Relaxed point defects in Ta2Cs2W9S22 (Amm2)

Each is one defect in a periodic cell, named by the atoms that it adds and removes. Nearby atoms may have rearranged, and its site needn't be the most stable one. Unless it was free, the lattice is the bulk crystal's, which may come from another functional.

Ta in place of one Cs atom (Cs3S44Ta5W18, charge -1, atomic moments summing to 3.1 μB), loosely relaxed in r2SCAN:
70
Lattice="9.1559 0 -5.5694 -9.1559 0 -5.5694 0 17.6723 -2.7847" pbc="T T T"
S -1.545 14.49 -12.08
S 1.573 14.511 -12.079
S -1.541 17.666 -12.069
W 0.009 3.188 -11.146
W 0.01 6.438 -11.149
W 0.014 9.62 -11.136
Ta 0.02 12.854 -11.141
W 0.011 16.085 -11.136
S 1.561 0 -9.285
S -1.546 3.167 -9.299
S 1.566 3.167 -9.3
S -1.541 6.471 -9.298
S 1.568 6.462 -9.302
S 1.575 9.636 -9.295
S -1.525 9.652 -9.283
S 1.596 12.858 -9.251
S -1.525 16.065 -9.281
S 1.572 16.083 -9.294
S -1.53 12.858 -9.245
W 0.009 1.581 -8.352
Cs -4.564 4.83 -8.401
Ta 0.011 4.815 -8.359
Cs 4.591 4.83 -8.396
W 0.021 8.055 -8.351
W 0.04 11.233 -8.36
W 0.04 14.479 -8.358
W 0.019 17.668 -8.354
S -7.597 1.595 -6.502
S -1.534 1.586 -6.502
S 1.559 1.594 -6.506
S 7.62 1.592 -6.505
S -7.589 4.812 -6.462
S -1.546 4.812 -6.463
S 1.569 4.809 -6.463
S 7.608 4.813 -6.462
S -7.596 8.026 -6.505
S -1.528 8.034 -6.504
S 1.57 8.019 -6.505
S 7.619 8.033 -6.505
S -7.582 11.198 -6.509
S -1.508 11.21 -6.509
S 1.65 11.187 -6.514
S 7.614 11.217 -6.511
S -1.509 14.497 -6.509
S 1.645 14.518 -6.511
S -1.531 17.664 -6.5
Cs -4.553 12.872 -5.755
W -9.144 0.001 -5.568
W 0.011 3.185 -5.577
W 0.014 6.435 -5.58
W 0.028 9.613 -5.559
Ta 0.045 12.853 -5.58
W 0.027 16.09 -5.557
Ta 3.134 12.847 -5.498
S 1.571 0.006 -3.716
S -1.545 3.165 -3.731
S 1.568 3.168 -3.731
S -1.543 6.466 -3.732
S 1.567 6.462 -3.729
S -1.532 9.644 -3.719
S 1.576 9.633 -3.715
S -1.51 12.858 -3.691
S -1.532 16.075 -3.718
S 1.573 16.086 -3.712
S 1.675 12.859 -3.61
W 0.014 1.583 -2.783
Ta 0.01 4.814 -2.789
W 0.013 8.051 -2.782
W 0.021 11.22 -2.794
W 0.019 14.496 -2.791

Ta in place of one Cs atom (Cs3S44Ta5W18, charge -3, atomic moments summing to 0.4 μB), loosely relaxed in r2SCAN:
70
Lattice="9.1559 0 -5.5694 -9.1559 0 -5.5694 0 17.6723 -2.7847" pbc="T T T"
S -1.564 14.485 -12.089
S 1.546 14.518 -12.1
S 1.546 17.666 -12.064
Ta 0.006 12.853 -11.161
W 0.005 3.188 -11.145
W 0.002 6.436 -11.149
W -0.015 9.618 -11.136
W -0.015 16.083 -11.135
S -1.554 -0.001 -9.282
S -1.554 3.171 -9.298
S 1.562 3.168 -9.297
S -1.547 6.476 -9.296
S 1.558 6.475 -9.297
S -1.542 9.66 -9.269
S 1.541 9.67 -9.292
S -1.564 12.856 -9.285
S 1.605 12.857 -9.27
S 1.541 16.047 -9.291
S -1.541 16.055 -9.267
W 0.001 1.583 -8.351
Ta 0.005 4.819 -8.358
Cs -4.571 4.874 -8.407
Cs 4.583 4.868 -8.394
W 0.003 11.299 -8.388
W 0.003 14.413 -8.388
W 0.008 8.069 -8.344
W 0.008 17.652 -8.346
S 1.88 11.15 -6.552
S 1.879 14.555 -6.551
S -7.603 1.593 -6.504
S -1.54 1.579 -6.497
S 1.548 1.582 -6.5
S 7.611 1.595 -6.504
S -7.592 4.812 -6.461
S -1.558 4.808 -6.466
S 1.564 4.811 -6.463
S 7.601 4.811 -6.462
S -7.609 8.031 -6.502
S -1.541 8.042 -6.505
S 1.544 8.039 -6.485
S 7.602 8.025 -6.504
S -7.611 11.186 -6.53
S 7.593 11.219 -6.52
S -1.446 11.265 -6.476
S -1.447 14.438 -6.479
S -1.54 17.652 -6.497
S 1.545 17.656 -6.48
Cs -4.572 12.864 -5.749
W -9.153 0.001 -5.569
W 0.004 3.184 -5.578
W -0.001 6.432 -5.581
Ta 0.204 12.853 -5.552
W -0.005 9.621 -5.494
Ta 3.037 12.852 -5.535
W -0.003 16.076 -5.496
S -1.557 3.165 -3.732
S 1.564 3.162 -3.732
S -1.552 6.458 -3.731
S 1.56 6.459 -3.733
S -1.569 9.624 -3.699
S 1.589 9.638 -3.712
S -1.459 12.856 -3.74
S -1.566 16.091 -3.7
S 1.588 16.077 -3.709
S 1.896 12.856 -3.563
W 0 1.584 -2.782
Ta 0.005 4.81 -2.789
W 0.003 8.048 -2.783
W -0.01 11.18 -2.828
W -0.01 14.532 -2.825

Ta in place of one S atom (Cs4S43Ta5W18, charge +3), relaxed in r2SCAN:
70
Lattice="9.1559 0 -5.5694 -9.1559 0 -5.5694 0 17.6723 -2.7847" pbc="T T T"
S -1.486 14.46 -12.056
S 1.618 14.503 -12.065
S -1.577 17.586 -12.085
W -0.25 3.109 -11.216
W -0.005 6.358 -11.139
W 0.071 9.572 -11.128
Ta 0.083 12.815 -11.131
W 0.042 16.072 -11.128
Ta 1.761 2.564 -9.834
S 1.608 0.099 -9.327
S -1.71 3.101 -9.298
S 1.538 6.287 -9.291
S -1.548 6.415 -9.286
S -1.471 9.592 -9.28
S 1.607 9.566 -9.281
S -1.515 16 -9.305
S 1.577 16.069 -9.279
S -1.474 12.801 -9.238
S 1.63 12.822 -9.229
Cs -4.615 4.818 -8.468
Cs 4.61 7.878 -8.357
W 0.06 14.445 -8.356
W -0.017 17.634 -8.37
W -0.133 1.56 -8.322
Ta -0.075 4.685 -8.346
W 0.049 7.969 -8.349
W 0.08 11.179 -8.35
S 7.484 1.427 -6.548
S -7.628 1.537 -6.5
S 1.499 1.589 -6.536
S 1.524 4.68 -6.521
S -1.599 4.785 -6.47
S 7.498 4.868 -6.492
S -7.575 7.933 -6.492
S 1.586 7.941 -6.493
S -1.499 7.985 -6.505
S 7.668 8.009 -6.495
S -7.522 11.154 -6.5
S -1.473 11.156 -6.508
S 1.627 11.152 -6.499
S 7.675 11.168 -6.497
S -1.494 14.444 -6.515
S 1.599 14.491 -6.502
S -1.572 17.602 -6.515
S 1.534 17.669 -6.512
S -1.645 1.534 -6.438
S -7.649 4.66 -6.354
W -0.062 3.114 -5.59
W 0.021 6.361 -5.597
W 0.067 9.56 -5.564
Ta 0.072 12.809 -5.563
Cs -4.516 12.902 -5.639
W 0.023 16.06 -5.569
Cs 4.635 12.972 -5.532
S -1.616 3.138 -3.718
S 1.508 3.107 -3.743
S -1.521 6.413 -3.743
S 1.557 6.36 -3.727
S -1.474 9.605 -3.715
S 1.606 9.576 -3.706
S -1.481 12.806 -3.659
S 1.615 12.824 -3.652
S -1.527 15.981 -3.718
S 1.566 16.052 -3.719
W -0.065 1.544 -2.791
Ta -0.025 4.736 -2.775
W 0.049 7.989 -2.786
W 0.074 11.184 -2.771
W 0.056 14.448 -2.766
W -0.031 17.604 -2.802

Ta in place of one S atom (Cs4S43Ta5W18, charge -3, atomic moments summing to 1.1 μB), loosely relaxed in r2SCAN:
70
Lattice="9.1559 0 -5.5694 -9.1559 0 -5.5694 0 17.6723 -2.7847" pbc="T T T"
S -1.607 14.471 -12.142
S 1.524 14.681 -12.108
W -0.007 3.204 -11.182
Ta 0.024 12.912 -11.153
W 0.054 6.434 -11.15
W 0.07 9.63 -11.142
W -0.169 16.127 -11.097
W -0.024 0.001 -10.973
S -1.609 3.201 -9.357
S 1.552 16.243 -9.437
S -1.727 0 -9.252
S 1.524 2.989 -9.324
S 1.608 6.414 -9.295
S -1.496 6.457 -9.295
S -1.479 9.637 -9.297
S 1.621 9.65 -9.296
S 1.585 12.918 -9.254
S -1.523 12.853 -9.242
S -1.639 16.063 -9.196
Ta 1.895 0.005 -8.909
Cs 4.562 4.605 -8.421
Cs -4.553 4.72 -8.385
Ta 0.024 4.758 -8.369
W 0.072 8.044 -8.362
W 0.057 11.234 -8.371
W -0.172 1.545 -8.31
W -0.013 14.517 -8.347
S 1.553 1.427 -6.653
S -7.637 1.545 -6.45
S 7.608 1.58 -6.491
S 1.582 4.749 -6.47
S -7.545 4.796 -6.458
S -1.525 4.815 -6.459
S 7.609 4.855 -6.486
S -7.541 8.028 -6.504
S -1.479 8.025 -6.518
S 1.62 8.01 -6.515
S 7.676 8.04 -6.511
S -1.493 11.197 -6.518
S 1.615 11.218 -6.522
S 7.66 11.217 -6.511
S -7.548 11.259 -6.509
S -1.548 14.467 -6.497
S 1.584 14.538 -6.528
S -1.642 1.608 -6.409
W -0.058 0 -5.559
W -0.016 3.152 -5.561
W 0.055 6.432 -5.588
W 0.071 9.611 -5.577
Ta 0.046 12.859 -5.574
Cs 4.604 12.95 -5.604
Cs -4.593 13.067 -5.64
W -0.017 16.08 -5.576
S -1.59 -0.001 -3.656
S 1.521 0 -3.714
S 1.582 3.134 -3.742
S -1.549 3.206 -3.711
S -1.495 6.473 -3.732
S 1.613 6.452 -3.736
S -1.481 9.642 -3.731
S 1.617 9.657 -3.723
S -1.546 12.821 -3.704
S 1.612 12.879 -3.675
S -1.547 16.094 -3.706
S 1.52 16.129 -3.665
W -0.017 1.592 -2.792
Ta 0.044 4.813 -2.786
W 0.069 8.06 -2.789
W 0.053 11.243 -2.798
W -0.006 14.47 -2.829

Ta in place of one S atom (Cs4S43Ta5W18, charge +2, atomic moments summing to 0.7 μB), loosely relaxed in r2SCAN:
70
Lattice="9.1559 0 -5.5694 -9.1559 0 -5.5694 0 17.6723 -2.7847" pbc="T T T"
S -1.484 14.454 -12.064
S 1.613 14.501 -12.072
S -1.592 17.572 -12.088
W -0.251 3.123 -11.205
W -0.007 6.37 -11.133
W 0.069 9.57 -11.131
Ta 0.083 12.812 -11.135
W 0.037 16.073 -11.127
Ta 1.758 2.586 -9.784
S 1.596 0.084 -9.32
S -1.717 3.099 -9.292
S 1.554 6.304 -9.299
S -1.541 6.408 -9.28
S -1.472 9.589 -9.279
S 1.609 9.567 -9.283
S -1.518 16 -9.301
S 1.577 16.067 -9.277
S -1.475 12.799 -9.242
S 1.63 12.819 -9.232
Cs -4.614 4.809 -8.46
Ta -0.04 4.671 -8.387
Cs 4.613 7.863 -8.354
W 0.079 11.178 -8.351
W 0.059 14.441 -8.358
W -0.018 17.63 -8.365
W 9.121 17.612 -8.361
W -0.148 1.54 -8.325
W 0.051 7.97 -8.347
S 7.486 1.436 -6.542
S -7.639 1.555 -6.482
S 1.485 1.591 -6.538
S 1.538 4.687 -6.518
S -1.577 4.774 -6.489
S 7.494 4.871 -6.495
S -7.578 7.937 -6.499
S 1.589 7.94 -6.491
S -1.496 7.979 -6.506
S 7.662 8.01 -6.499
S 1.633 11.15 -6.502
S -7.524 11.153 -6.507
S -1.48 11.155 -6.512
S 7.675 11.168 -6.502
S -1.497 14.44 -6.517
S 1.603 14.484 -6.505
S -1.566 17.602 -6.51
S 1.53 17.666 -6.507
S -1.642 1.542 -6.427
S -7.654 4.669 -6.347
W -0.053 3.133 -5.576
W 0.024 6.357 -5.595
W 0.065 9.562 -5.567
Ta 0.071 12.806 -5.568
Cs -4.518 12.91 -5.639
W 0.023 16.05 -5.567
Cs 4.635 12.97 -5.538
S -1.612 3.141 -3.715
S 1.511 3.115 -3.732
S -1.526 6.411 -3.748
S 1.561 6.364 -3.726
S -1.479 9.605 -3.722
S 1.606 9.573 -3.712
S -1.485 12.803 -3.668
S 1.62 12.819 -3.663
S -1.527 15.983 -3.721
S 1.564 16.058 -3.718
W -0.061 1.548 -2.785
Ta -0.026 4.745 -2.768
W 0.044 7.988 -2.788
W 0.073 11.183 -2.78
W 0.056 14.442 -2.779

Ta in place of one S atom (Cs4S43Ta5W18, charge -2, atomic moments summing to 0.7 μB), loosely relaxed in r2SCAN:
70
Lattice="9.1559 0 -5.5694 -9.1559 0 -5.5694 0 17.6723 -2.7847" pbc="T T T"
S -1.611 14.455 -12.141
S 1.537 14.669 -12.109
W -0.007 3.196 -11.176
W 0.058 6.431 -11.15
W 0.074 9.628 -11.141
Ta 0.029 12.906 -11.149
W -0.166 16.108 -11.112
W -0.031 0.001 -10.967
S -1.612 3.217 -9.356
S 1.541 16.218 -9.428
S 1.537 3.002 -9.325
S 1.61 6.418 -9.296
S -1.491 6.46 -9.296
S -1.475 9.635 -9.298
S 1.623 9.649 -9.296
S 1.587 12.914 -9.251
S -1.728 0 -9.242
S -1.523 12.846 -9.245
S -1.632 16.058 -9.202
Ta 1.848 0.003 -8.88
Cs 4.584 4.743 -8.411
Cs -4.557 4.751 -8.389
Ta 0.029 4.764 -8.365
W 0.074 8.044 -8.36
W 0.059 11.234 -8.373
W -0.168 1.564 -8.326
W -0.018 14.503 -8.345
S 1.542 1.452 -6.643
S -7.645 1.539 -6.456
S 7.606 1.579 -6.49
S -7.553 4.789 -6.461
S -1.524 4.821 -6.461
S 1.585 4.753 -6.467
S 7.617 4.852 -6.483
S -7.538 8.026 -6.505
S -1.476 8.027 -6.517
S 1.623 8.012 -6.513
S 7.681 8.039 -6.51
S -1.492 11.191 -6.521
S 1.615 11.217 -6.523
S 7.665 11.214 -6.511
S -7.547 11.255 -6.51
S -1.556 14.462 -6.497
S 1.578 14.535 -6.527
S -1.634 1.613 -6.416
W -0.058 0 -5.567
W -0.02 3.165 -5.56
W 0.058 6.432 -5.589
W 0.073 9.613 -5.577
Cs -4.571 12.927 -5.632
Ta 0.042 12.858 -5.576
Cs 4.601 12.918 -5.609
W -0.022 16.077 -5.581
S -1.59 0 -3.666
S 1.512 0 -3.716
S 1.577 3.138 -3.742
S -1.557 3.211 -3.711
S -1.493 6.479 -3.735
S 1.613 6.454 -3.737
S -1.476 9.644 -3.729
S 1.618 9.657 -3.723
S -1.538 12.824 -3.7
S 1.603 12.887 -3.678
S -1.549 16.095 -3.705
S 1.512 16.135 -3.671
W -0.022 1.595 -2.797
Ta 0.041 4.815 -2.789
W 0.072 8.059 -2.789
W 0.057 11.246 -2.798
W -0.007 14.478 -2.822

Ta in place of one S atom (Cs4S43Ta5W18, charge -4, atomic moments summing to 0.4 μB), loosely relaxed in r2SCAN:
70
Lattice="9.1559 0 -5.5694 -9.1559 0 -5.5694 0 17.6723 -2.7847" pbc="T T T"
S -1.609 14.474 -12.154
S 1.525 14.682 -12.123
W -0.006 3.254 -11.206
W 0.055 6.413 -11.157
W 0.074 9.635 -11.155
Ta 0.024 12.918 -11.156
W -0.175 16.117 -11.08
W -0.026 0.001 -10.948
S -1.611 3.197 -9.369
S 1.556 16.244 -9.435
S 1.524 2.986 -9.339
S 1.614 6.407 -9.299
S -1.496 6.451 -9.3
S -1.476 9.639 -9.307
S 1.622 9.654 -9.305
S 1.586 12.92 -9.254
S -1.727 -0.001 -9.225
S -1.526 12.854 -9.242
S -1.644 16.058 -9.18
Ta 1.868 0.003 -8.877
Cs 4.549 4.585 -8.44
Cs -4.54 4.739 -8.406
Ta 0.025 4.75 -8.373
W 0.075 8.04 -8.374
W 0.058 11.238 -8.373
W -0.178 1.553 -8.293
W -0.013 14.513 -8.336
S 1.557 1.426 -6.651
S 7.613 1.588 -6.477
S 1.584 4.747 -6.47
S -7.509 4.813 -6.463
S -1.527 4.813 -6.46
S 7.576 4.873 -6.493
S -7.536 8.021 -6.505
S -1.478 8.023 -6.526
S 1.622 8.007 -6.522
S 7.675 8.035 -6.514
S -1.492 11.197 -6.521
S 1.617 11.218 -6.526
S 7.656 11.223 -6.515
S -7.54 11.266 -6.514
S -1.548 14.46 -6.488
S 1.587 14.536 -6.522
S -7.646 1.552 -6.435
S -1.647 1.614 -6.394
Cs -4.605 13.086 -5.654
W -0.06 0.001 -5.555
W -0.015 3.156 -5.551
W 0.056 6.429 -5.589
W 0.072 9.613 -5.585
Ta 0.047 12.854 -5.559
Cs 4.616 12.931 -5.621
W -0.018 16.076 -5.569
S 1.517 0.001 -3.707
S 1.585 3.138 -3.736
S -1.548 3.214 -3.702
S -1.493 6.473 -3.733
S 1.614 6.452 -3.738
S -1.482 9.646 -3.735
S 1.62 9.661 -3.726
S -1.572 12.803 -3.709
S 1.641 12.863 -3.68
S -1.543 16.089 -3.692
S 1.512 16.124 -3.65
S -1.588 0 -3.647
W -0.005 14.425 -2.852
W -0.018 1.597 -2.784
Ta 0.046 4.819 -2.768
W 0.071 8.06 -2.793
W 0.054 11.256 -2.804

W in place of one Cs atom (Cs3S44Ta4W19, charge +1, atomic moments summing to 1.6 μB), relaxed in r2SCAN:
70
Lattice="9.1559 0 -5.5694 -9.1559 0 -5.5694 0 17.6723 -2.7847" pbc="T T T"
S -1.548 14.505 -12.087
S 1.565 14.526 -12.099
W 0.015 9.63 -11.151
Ta 0.019 12.867 -11.159
W 0.012 3.2 -11.14
W 0.013 6.45 -11.144
W 0.012 16.098 -11.144
S -1.541 0.01 -9.281
S 1.563 0.013 -9.283
S -1.542 3.177 -9.293
S 1.568 3.177 -9.295
S -1.539 6.481 -9.295
S 1.569 6.477 -9.296
S 1.564 9.648 -9.31
S -1.529 9.659 -9.302
S -1.545 12.872 -9.271
S 1.59 12.867 -9.275
S -1.521 16.08 -9.286
S 1.57 16.089 -9.305
Cs -4.561 4.797 -8.393
Ta 0.014 4.825 -8.354
Cs 4.594 4.789 -8.391
W 0.017 8.069 -8.353
W 0.022 11.261 -8.392
W 0.035 14.471 -8.38
W 0.014 1.591 -8.347
S -7.598 1.61 -6.498
S -1.528 1.595 -6.496
S 1.564 1.602 -6.5
S 7.62 1.61 -6.5
S -7.587 4.824 -6.455
S -1.542 4.817 -6.457
S 1.569 4.818 -6.458
S 7.613 4.825 -6.456
S -7.593 8.034 -6.505
S -1.53 8.034 -6.503
S 1.559 8.025 -6.503
S 7.621 8.039 -6.509
S -7.581 11.209 -6.525
S -1.548 11.2 -6.536
S 1.581 11.179 -6.541
S 7.617 11.226 -6.529
S -1.54 14.52 -6.532
S 1.606 14.529 -6.502
Cs -4.553 12.906 -5.654
W -9.145 0.015 -5.566
W 0.024 0.001 -5.567
W 0.015 3.193 -5.571
W 0.014 6.441 -5.572
Ta -0.053 12.858 -5.583
W 2.891 12.858 -5.573
W 0.016 9.62 -5.549
W 0.009 16.099 -5.535
S -1.533 0.009 -3.719
S 1.562 0.01 -3.705
S -1.541 3.175 -3.727
S 1.569 3.175 -3.725
S -1.54 6.473 -3.726
S 1.57 6.468 -3.727
S -1.541 9.647 -3.718
S 1.576 9.64 -3.721
S -1.544 12.866 -3.675
S 1.61 12.894 -3.669
S -1.556 16.104 -3.714
S 1.565 16.104 -3.712
W 0.013 1.595 -2.777
Ta 0.014 4.824 -2.783
W 0.018 8.061 -2.784
W 0.026 11.223 -2.813
W 0.005 14.528 -2.812

W in place of one Cs atom (Cs3S44Ta4W19, charge -1, atomic moments summing to 1.6 μB), loosely relaxed in r2SCAN:
70
Lattice="9.1559 0 -5.5694 -9.1559 0 -5.5694 0 17.6723 -2.7847" pbc="T T T"
S -1.56 14.494 -12.07
S 1.563 14.539 -12.06
W 0.01 6.44 -11.154
W 0.006 3.192 -11.148
W 0.008 9.619 -11.147
Ta 0.019 12.862 -11.149
W -0.006 16.096 -11.128
S -1.551 0.005 -9.286
S 1.552 0.006 -9.279
S -1.551 3.173 -9.302
S 1.562 3.169 -9.301
S -1.543 6.474 -9.303
S 1.566 6.463 -9.307
S -1.539 9.641 -9.295
S 1.556 9.641 -9.316
S -1.547 12.865 -9.267
S 1.59 12.865 -9.257
S -1.536 16.076 -9.271
S 1.554 16.08 -9.287
W 0.002 1.587 -8.352
Cs -4.564 4.813 -8.401
Ta 0.008 4.818 -8.362
Cs 4.592 4.825 -8.4
W 0.02 8.057 -8.357
W 0.013 11.249 -8.4
W 0.023 14.466 -8.366
S 1.756 11.066 -6.654
S -7.6 1.601 -6.502
S -1.54 1.591 -6.5
S 1.554 1.595 -6.506
S 7.616 1.598 -6.507
S -7.59 4.813 -6.463
S -1.547 4.817 -6.464
S 1.569 4.803 -6.469
S 7.607 4.818 -6.467
S -7.591 8.025 -6.505
S -1.512 8.045 -6.501
S 1.584 7.996 -6.517
S 7.623 8.032 -6.525
S -7.566 11.194 -6.487
S -1.479 11.209 -6.502
S 7.626 11.22 -6.537
S -1.515 14.5 -6.508
S 1.689 14.511 -6.518
S -1.532 17.665 -6.497
Cs -4.541 12.879 -5.666
W -9.147 0.009 -5.568
W 0.012 -0.001 -5.564
W 0.008 3.188 -5.579
W 0.021 6.432 -5.584
W 0.069 9.607 -5.56
Ta 0.07 12.868 -5.61
W 2.751 12.717 -5.459
W 0.024 16.087 -5.544
S 1.564 0.003 -3.711
S -1.546 3.169 -3.731
S 1.567 3.168 -3.734
S -1.534 6.473 -3.735
S 1.578 6.453 -3.735
S 1.613 9.632 -3.714
S -1.49 9.657 -3.729
S -1.454 12.853 -3.702
S -1.538 16.088 -3.718
S 1.574 16.094 -3.708
S 1.788 12.922 -3.43
W 0.01 1.587 -2.782
Ta 0.013 4.816 -2.792
W 0.035 8.052 -2.791
W 0.068 11.217 -2.784
W 0.011 14.532 -2.771

W in place of one Cs atom (Cs3S44Ta4W19, charge -3, atomic moments summing to 1.4 μB), loosely relaxed in r2SCAN:
70
Lattice="9.1559 0 -5.5694 -9.1559 0 -5.5694 0 17.6723 -2.7847" pbc="T T T"
S -1.556 14.49 -12.078
S 1.552 14.529 -12.084
W -0.002 3.195 -11.156
W -0.003 6.445 -11.161
W -0.012 9.622 -11.135
Ta 0.012 12.862 -11.144
W -0.013 16.097 -11.132
S -1.556 0.003 -9.291
S 1.545 0.005 -9.286
S -1.562 3.178 -9.31
S 1.555 3.177 -9.308
S -1.555 6.481 -9.309
S 1.553 6.476 -9.31
S -1.546 9.66 -9.277
S 1.547 9.663 -9.292
S -1.549 12.865 -9.261
S -1.547 16.073 -9.273
S 1.545 16.072 -9.289
S 1.593 12.866 -9.24
W -0.005 1.592 -8.361
Ta -0.003 4.825 -8.37
Cs -4.578 4.886 -8.412
Cs 4.579 4.887 -8.401
W 0.003 8.067 -8.354
W 0.009 11.267 -8.366
W 0.008 14.463 -8.365
S -7.607 1.601 -6.513
S -1.55 1.593 -6.509
S 1.543 1.598 -6.511
S 7.608 1.597 -6.513
S -7.599 4.819 -6.473
S -1.564 4.819 -6.476
S 1.557 4.818 -6.475
S 7.594 4.82 -6.473
S -7.609 8.038 -6.511
S -1.548 8.045 -6.515
S 1.554 8.031 -6.505
S 7.602 8.039 -6.515
S -7.603 11.195 -6.515
S -1.488 11.247 -6.485
S 1.783 11.158 -6.536
S 7.602 11.233 -6.51
S -1.488 14.474 -6.483
S 1.783 14.563 -6.532
S -1.548 17.668 -6.506
Cs -4.574 12.874 -5.716
W 0.001 0 -5.571
W -0.004 3.195 -5.588
W -0.003 6.442 -5.593
W 0.013 9.62 -5.542
Ta 0.109 12.859 -5.541
W 2.863 12.856 -5.504
W 0.011 16.099 -5.54
S 1.554 0.009 -3.715
S -1.562 3.176 -3.741
S 1.557 3.177 -3.742
S -1.555 6.476 -3.741
S 1.556 6.471 -3.742
S -1.548 9.652 -3.713
S 1.581 9.654 -3.724
S -1.509 12.866 -3.701
S -1.547 16.084 -3.71
S 1.578 16.082 -3.72
S 1.812 12.866 -3.541
W -0.002 1.594 -2.794
Ta -0.002 4.823 -2.8
W 0.004 8.061 -2.791
W 0.003 11.22 -2.814
W 0.001 14.513 -2.811
W 0.003 0.008 -0.005

W in place of one Cs atom (Cs3S44Ta4W19, charge +2, atomic moments summing to 2.5 μB), loosely relaxed in r2SCAN:
70
Lattice="9.1559 0 -5.5694 -9.1559 0 -5.5694 0 17.6723 -2.7847" pbc="T T T"
S -1.542 14.51 -12.112
S 1.569 14.531 -12.094
Ta 0.016 12.866 -11.168
W 0.011 16.102 -11.151
W 0.005 3.201 -11.135
W 0.006 6.449 -11.138
W 0.012 9.626 -11.148
S -1.545 0.011 -9.286
S 1.561 0.021 -9.281
S -1.549 3.178 -9.289
S 1.559 3.179 -9.29
S -1.543 6.486 -9.287
S 1.563 6.476 -9.292
S 1.566 9.645 -9.312
S -1.528 9.663 -9.295
S -1.552 12.871 -9.284
S 1.592 12.868 -9.301
S -1.526 16.077 -9.293
S 1.565 16.096 -9.313
Cs -4.566 4.782 -8.383
Cs 4.587 4.778 -8.385
W 0.029 11.272 -8.402
W 0.033 14.466 -8.4
W 0.006 1.592 -8.346
Ta 0.006 4.826 -8.349
W 0.018 8.072 -8.348
S 1.602 11.176 -6.551
S 1.63 14.564 -6.559
S -7.599 1.619 -6.495
S -1.535 1.594 -6.493
S 1.556 1.604 -6.499
S 7.617 1.609 -6.498
S -1.548 4.821 -6.451
S 1.562 4.816 -6.454
S 7.604 4.825 -6.45
S -7.598 8.027 -6.497
S -1.525 8.042 -6.495
S 1.562 8.019 -6.499
S 7.615 8.038 -6.503
S -7.586 11.199 -6.523
S -1.529 11.208 -6.534
S 7.615 11.221 -6.541
S -1.523 14.52 -6.536
S -7.596 4.824 -6.45
Cs -4.544 12.898 -5.654
W -9.143 0.02 -5.567
W 0.019 0.002 -5.567
W 0.007 3.193 -5.568
W 0.012 6.441 -5.566
Ta -0.045 12.863 -5.586
W 2.85 12.866 -5.57
W 0.028 9.621 -5.541
W 0.032 16.103 -5.544
S -1.527 -0.001 -3.71
S 1.569 0.026 -3.714
S -1.547 3.171 -3.722
S 1.562 3.178 -3.724
S -1.546 6.471 -3.722
S 1.565 6.462 -3.72
S -1.545 9.639 -3.722
S 1.58 9.621 -3.711
S -1.527 12.868 -3.682
S -1.541 16.102 -3.725
S 1.578 16.121 -3.71
S 1.628 12.868 -3.608
W 0.013 1.595 -2.775
Ta 0.005 4.822 -2.778
W 0.013 8.055 -2.778
W 0.026 11.207 -2.817
W 0.026 14.529 -2.818

W in place of one Cs atom (Cs3S44Ta4W19, charge -2, atomic moments summing to 2.3 μB), loosely relaxed in r2SCAN:
70
Lattice="9.1559 0 -5.5694 -9.1559 0 -5.5694 0 17.6723 -2.7847" pbc="T T T"
S -1.552 14.489 -12.06
S 1.566 14.531 -12.063
S -1.548 17.669 -12.062
W 0.007 6.438 -11.159
W 0.008 0.003 -11.131
W 0.005 3.189 -11.149
W 0.007 9.615 -11.145
Ta 0.024 12.858 -11.144
W 0 16.092 -11.117
S 1.554 0.002 -9.276
S -1.552 3.169 -9.302
S 1.562 3.168 -9.302
S -1.544 6.472 -9.307
S 1.564 6.46 -9.311
S -1.533 9.646 -9.291
S 1.567 9.634 -9.312
S -1.531 12.852 -9.256
S 1.601 12.857 -9.251
S -1.53 16.063 -9.26
S 1.565 16.072 -9.277
Ta 0.007 4.816 -8.364
Cs -4.567 4.853 -8.406
Cs 4.59 4.86 -8.399
W 0.019 8.055 -8.361
W 0.031 11.235 -8.382
W 0.034 14.456 -8.358
W 0.004 1.584 -8.35
W 0.014 17.664 -8.343
S 1.747 11.129 -6.605
S -7.601 1.596 -6.502
S -1.538 1.584 -6.497
S 1.553 1.591 -6.502
S 7.615 1.592 -6.504
S -7.591 4.811 -6.468
S -1.551 4.813 -6.468
S 1.568 4.805 -6.47
S 7.604 4.814 -6.47
S -7.596 8.026 -6.514
S -1.522 8.043 -6.509
S 1.575 8.01 -6.516
S 7.618 8.034 -6.524
S -7.582 11.194 -6.513
S -1.486 11.225 -6.506
S 7.624 11.222 -6.527
S -1.482 14.465 -6.486
S 1.706 14.496 -6.496
S -1.536 17.658 -6.495
S 1.563 17.666 -6.486
Cs -4.556 12.87 -5.773
W 0.007 3.186 -5.579
W 0.014 6.433 -5.589
W 0.048 9.621 -5.573
Ta 0.09 12.828 -5.538
W 2.866 12.775 -5.469
W 0.017 16.084 -5.529
S -1.55 3.167 -3.732
S 1.566 3.167 -3.733
S -1.54 6.474 -3.74
S 1.571 6.461 -3.739
S 1.597 9.648 -3.727
S -1.509 9.661 -3.728
S -1.506 12.869 -3.689
S -1.542 16.081 -3.702
S 1.576 16.086 -3.705
S 1.784 12.93 -3.512
W 0.008 1.583 -2.783
Ta 0.009 4.817 -2.796
W 0.023 8.056 -2.794
W 0.038 11.243 -2.814
W 0.01 14.516 -2.779
